Relaxed point defects in InSbS3 (Pnma)

Each is one defect in a periodic cell, named by the atoms that it adds and removes. Nearby atoms may have rearranged, and its site needn't be the most stable one. Unless it was free, the lattice is the bulk crystal's, which may come from another functional.

One interstitial Br atom (BrIn12S36Sb12, charge -1), loosely relaxed in r2SCAN+rVV10:
61
Lattice="9.3254 -3.824 0 0 -11.4719 0 0 0 -13.2766" pbc="T T T"
S 6.332 -10.558 -13.238
S 6.248 -2.883 -13.152
S 6.236 -6.655 -13.127
In 1.555 -10.511 -12.73
In 1.497 -6.641 -12.673
In 1.504 -2.88 -12.668
S 9.219 -8.585 -11.959
S 0.102 -8.588 -11.76
S 0.093 -0.94 -11.745
Sb 4.657 -12.346 -11.502
Sb 4.693 -8.687 -11.545
Sb 4.674 -4.784 -11.516
S 3.237 -6.843 -10.767
S 3.077 -10.501 -10.666
S 3.209 -2.727 -10.729
Br 1.651 -4.813 -9.514
S 7.444 -14.333 -9.417
S 7.428 -10.515 -9.331
S 7.431 -6.676 -9.322
Sb 8.97 -12.392 -8.656
Sb 8.971 -4.793 -8.661
S 4.542 -12.434 -8.176
S 4.553 -8.571 -8.167
Sb 8.828 -8.594 -8.076
S 4.611 -4.752 -8.147
In 5.935 -10.521 -7.187
In 6.014 -2.849 -7.196
In 5.964 -6.667 -7.131
S 1.393 -10.508 -6.92
S 1.279 -6.674 -6.816
S 1.29 -2.89 -6.816
S 7.77 -12.433 -6.408
S 7.795 -4.747 -6.393
In 3.128 -12.445 -6.077
In 3.152 -8.63 -6.064
In 3.089 -4.776 -6.103
S 7.394 -8.595 -5.911
S 4.538 -10.565 -5.055
S 4.561 -2.896 -5.072
S 4.481 -6.665 -5.038
Sb 0.165 -10.523 -4.717
Sb 0.149 -6.714 -4.555
Sb 0.114 -2.858 -4.558
S 1.73 -8.637 -3.924
S 1.68 -4.766 -3.884
S 1.715 -0.939 -3.931
S 6.575 -12.47 -2.873
S 6.493 -8.563 -2.834
S 6.577 -4.787 -2.846
Sb 5.03 -2.872 -2.164
Sb 4.955 -10.554 -2.054
Sb 4.967 -6.67 -2.057
S 0.14 -10.54 -1.572
S 0.204 -6.78 -1.628
S 0.17 -2.794 -1.612
In 8.076 -8.628 -0.853
In 8.033 -12.457 -0.659
In 8.008 -4.777 -0.624
S 3.338 -12.387 -0.373
S 3.373 -8.65 -0.408
S 3.264 -4.77 -0.307

One interstitial Br atom (BrIn12S36Sb12, charge +1), relaxed in r2SCAN+rVV10:
61
Lattice="9.3254 -3.824 0 0 -11.4719 0 0 0 -13.2766" pbc="T T T"
S 6.269 -2.824 -13.207
S 6.172 -10.584 -13.102
S 6.136 -6.773 -13.028
In 1.485 -2.896 -12.658
In 1.529 -6.668 -12.592
In 1.592 -10.547 -12.408
S 0.062 -8.631 -11.697
S 0.028 -4.789 -11.674
S 0.032 -0.964 -11.684
Sb 4.518 -12.497 -11.159
Sb 4.528 -8.588 -11.072
Sb 4.469 -4.779 -11.062
S 2.947 -6.703 -10.393
S 2.897 -2.872 -10.423
S 3.033 -10.569 -10.329
S 7.565 -14.37 -9.394
S 7.534 -10.549 -9.383
S 7.543 -6.719 -9.385
Sb 9.108 -4.817 -8.66
Sb 9.087 -12.449 -8.607
Sb 9.083 -8.627 -8.629
S 4.749 -12.463 -8.193
S 4.701 -8.577 -8.213
S 4.705 -4.813 -8.203
In 6.108 -10.504 -7.199
In 6.148 -6.719 -7.173
In 6.142 -2.914 -7.205
S 1.528 -10.553 -7.029
S 1.469 -2.918 -6.905
S 1.441 -6.712 -6.847
S 7.902 -12.468 -6.38
S 7.852 -8.638 -6.402
S 7.89 -4.803 -6.417
In 3.283 -12.5 -6.117
In 3.201 -8.578 -6.126
In 3.204 -4.855 -6.114
S 4.595 -10.476 -5.165
S 4.678 -6.733 -5.091
S 4.655 -3.001 -5.146
Sb 0.261 -10.578 -4.889
Sb 0.32 -2.917 -4.632
Sb 0.266 -6.704 -4.52
S 1.861 -1.011 -3.979
S 1.768 -8.655 -3.942
S 1.881 -4.777 -3.857
S 5.677 -12.448 -3.137
S 7.653 -12.634 -2.985
S 6.454 -8.67 -2.725
S 6.478 -4.807 -2.725
Sb 4.957 -6.739 -2.042
Sb 4.729 -3.084 -1.937
Sb 4.707 -10.377 -1.845
Br 0.424 -10.705 -1.516
S 0.219 -6.636 -1.464
S 0.044 -2.862 -1.508
In 7.967 -8.626 -0.569
In 7.991 -12.322 -0.501
In 7.831 -4.911 -0.451
S 3.269 -12.449 -0.118
S 3.27 -4.79 -0.069
S 3.253 -8.619 -0.042

One interstitial Br atom (BrIn12S36Sb12, charge +3), loosely relaxed in r2SCAN+rVV10:
61
Lattice="9.3254 -3.824 0 0 -11.4719 0 0 0 -13.2766" pbc="T T T"
S 6.059 -2.881 -13.073
S 6.048 -10.474 -12.997
Br 6.084 -6.599 -12.968
In 1.478 -10.426 -12.733
In 1.331 -6.712 -12.741
In 0.987 -2.845 -11.87
S 9.257 -12.434 -11.702
S 9.078 -8.726 -11.698
S 9.154 -4.577 -11.699
Sb 4.445 -12.291 -11.2
Sb 4.296 -8.552 -11.142
Sb 4.343 -4.775 -10.601
S 2.809 -10.482 -10.441
S 2.675 -6.632 -10.443
S 2.836 -2.767 -10.274
S 7.458 -6.696 -9.389
S 7.364 -14.332 -9.337
S 7.368 -10.524 -9.343
Sb 8.928 -12.42 -8.639
Sb 8.951 -8.656 -8.581
Sb 8.944 -4.729 -8.564
S 4.534 -12.404 -8.132
S 4.542 -8.551 -8.135
S 4.582 -4.783 -8.118
In 6.093 -6.757 -7.204
In 5.956 -10.519 -7.141
In 6.023 -2.756 -7.109
S 1.3 -10.564 -6.851
S 1.346 -6.702 -6.853
S 1.336 -2.866 -6.937
S 7.764 -12.401 -6.362
S 7.744 -8.627 -6.366
S 7.689 -4.782 -6.382
In 3.032 -8.697 -6.099
In 2.959 -4.755 -6.052
In 3.093 -12.434 -6.025
S 4.518 -6.689 -5.132
S 4.507 -2.945 -5.089
S 4.51 -10.528 -5.042
Sb 0.051 -2.869 -4.749
Sb 0.132 -10.529 -4.577
Sb 0.094 -6.737 -4.597
S 1.694 -8.608 -3.884
S 1.584 -4.766 -3.908
S 1.629 -1.011 -3.877
S 6.389 -8.626 -2.837
S 6.514 -4.79 -2.844
S 6.359 -12.397 -2.736
Sb 4.839 -6.696 -2.622
Sb 4.908 -2.878 -2.064
Sb 4.743 -10.561 -1.908
S 9.083 -6.869 -1.703
S 9.211 -10.622 -1.59
S 0.015 -10.511 -1.565
S 1.739 -3.092 -0.972
S 2.788 -4.849 -0.71
In 7.765 -8.8 -0.613
In 7.843 -4.628 -0.596
In 7.803 -12.491 -0.529
S 3.159 -8.502 -0.156
S 3.317 -12.229 -0.133

One interstitial Br atom (BrIn12S36Sb12, atomic moments summing to 0.7 μB), loosely relaxed in r2SCAN+rVV10:
61
Lattice="9.3254 -3.824 0 0 -11.4719 0 0 0 -13.2766" pbc="T T T"
S 6.298 -10.573 -13.204
S 6.241 -6.685 -13.16
S 6.247 -2.878 -13.162
In 1.533 -10.507 -12.721
In 1.495 -6.629 -12.697
In 1.504 -2.854 -12.732
S 9.252 -8.55 -11.955
S 0.112 -8.566 -11.752
S 0.074 -0.941 -11.767
Sb 4.748 -8.743 -11.622
Sb 4.68 -4.75 -11.546
Sb 4.56 -12.429 -11.407
S 3.299 -6.828 -10.859
S 3.075 -10.497 -10.666
S 3.077 -2.845 -10.676
Br 1.597 -5.366 -9.467
S 7.492 -14.294 -9.402
S 7.477 -10.419 -9.27
S 7.48 -6.686 -9.315
Sb 9.017 -12.348 -8.571
Sb 9.008 -4.741 -8.619
S 4.546 -12.423 -8.204
S 4.52 -8.538 -8.167
S 4.594 -4.721 -8.176
Sb 8.847 -8.531 -8.09
In 5.908 -10.496 -7.211
In 5.937 -6.631 -7.18
In 6.025 -2.833 -7.221
S 1.384 -10.488 -6.921
S 1.321 -2.886 -6.848
S 1.217 -6.643 -6.722
S 7.755 -12.408 -6.379
S 7.791 -4.741 -6.398
In 3.14 -12.435 -6.092
In 3.098 -4.761 -6.093
In 3.149 -8.609 -6.041
S 7.474 -8.573 -6.009
S 4.547 -10.551 -5.065
S 4.502 -6.657 -5.058
S 4.572 -2.874 -5.098
Sb 0.152 -10.506 -4.711
Sb 0.147 -6.703 -4.456
Sb 0.168 -2.834 -4.515
S 1.732 -8.634 -3.899
S 1.717 -4.749 -3.857
S 1.739 -0.917 -3.939
S 6.583 -12.459 -2.856
S 6.488 -8.595 -2.861
S 6.563 -4.785 -2.859
Sb 5.022 -2.864 -2.156
Sb 4.957 -10.562 -2.063
Sb 4.963 -6.669 -2.09
S 0.129 -2.8 -1.656
S 0.135 -10.536 -1.581
S 0.178 -6.762 -1.606
In 8.041 -8.609 -0.828
In 8.036 -12.466 -0.64
In 7.996 -4.766 -0.64
S 3.368 -8.676 -0.427
S 3.315 -12.424 -0.333
S 3.279 -4.754 -0.349

One interstitial Br atom (BrIn12S36Sb12, charge +2, atomic moments summing to 0.7 μB), loosely relaxed in r2SCAN+rVV10:
61
Lattice="9.3254 -3.824 0 0 -11.4719 0 0 0 -13.2766" pbc="T T T"
S 6.044 -10.53 -12.993
S 6.034 -2.853 -12.972
Br 6.143 -6.714 -12.848
In 1.403 -10.447 -12.727
In 1.412 -6.701 -12.731
In 1.156 -2.854 -12.108
S 9.243 -12.404 -11.736
S 9.136 -8.693 -11.73
S 9.164 -4.652 -11.717
Sb 4.355 -12.342 -11.092
Sb 4.243 -8.61 -11.075
Sb 4.31 -4.791 -11.117
S 2.702 -10.524 -10.408
S 2.705 -6.679 -10.427
S 2.823 -2.834 -10.302
S 7.395 -10.517 -9.354
S 7.485 -6.687 -9.4
S 7.403 -14.336 -9.346
Sb 8.953 -12.421 -8.615
Sb 8.973 -8.631 -8.628
Sb 8.987 -4.736 -8.598
S 4.563 -12.397 -8.137
S 4.558 -8.562 -8.122
S 4.596 -4.795 -8.115
In 6.07 -6.692 -7.243
In 5.993 -10.509 -7.149
In 5.991 -2.835 -7.147
S 1.421 -2.859 -6.985
S 1.332 -10.54 -6.864
S 1.387 -6.706 -6.86
S 7.753 -12.418 -6.375
S 7.766 -8.596 -6.401
S 7.766 -4.786 -6.383
In 3.062 -8.678 -6.071
In 3.088 -4.748 -6.077
In 3.143 -12.426 -6.016
S 4.557 -6.716 -5.073
S 4.551 -10.514 -5.045
S 4.548 -2.892 -5.042
Sb 0.092 -2.862 -4.855
Sb 0.12 -10.514 -4.624
Sb 0.136 -6.713 -4.642
S 1.687 -8.609 -3.876
S 1.642 -4.767 -3.94
S 1.629 -0.975 -3.921
S 6.311 -12.432 -2.685
S 6.305 -8.631 -2.746
S 6.336 -4.777 -2.737
Sb 4.707 -6.702 -2.548
Sb 4.714 -10.57 -1.871
Sb 4.77 -2.858 -1.897
S 8.817 -6.68 -1.83
S 9.276 -14.34 -1.573
S 9.286 -10.533 -1.583
S 1.413 -2.975 -1.273
In 7.82 -12.427 -0.562
In 7.755 -8.804 -0.576
In 7.753 -4.585 -0.532
S 3.241 -12.325 -0.094
S 3.153 -8.605 -0.136
S 3.227 -4.862 -0.102
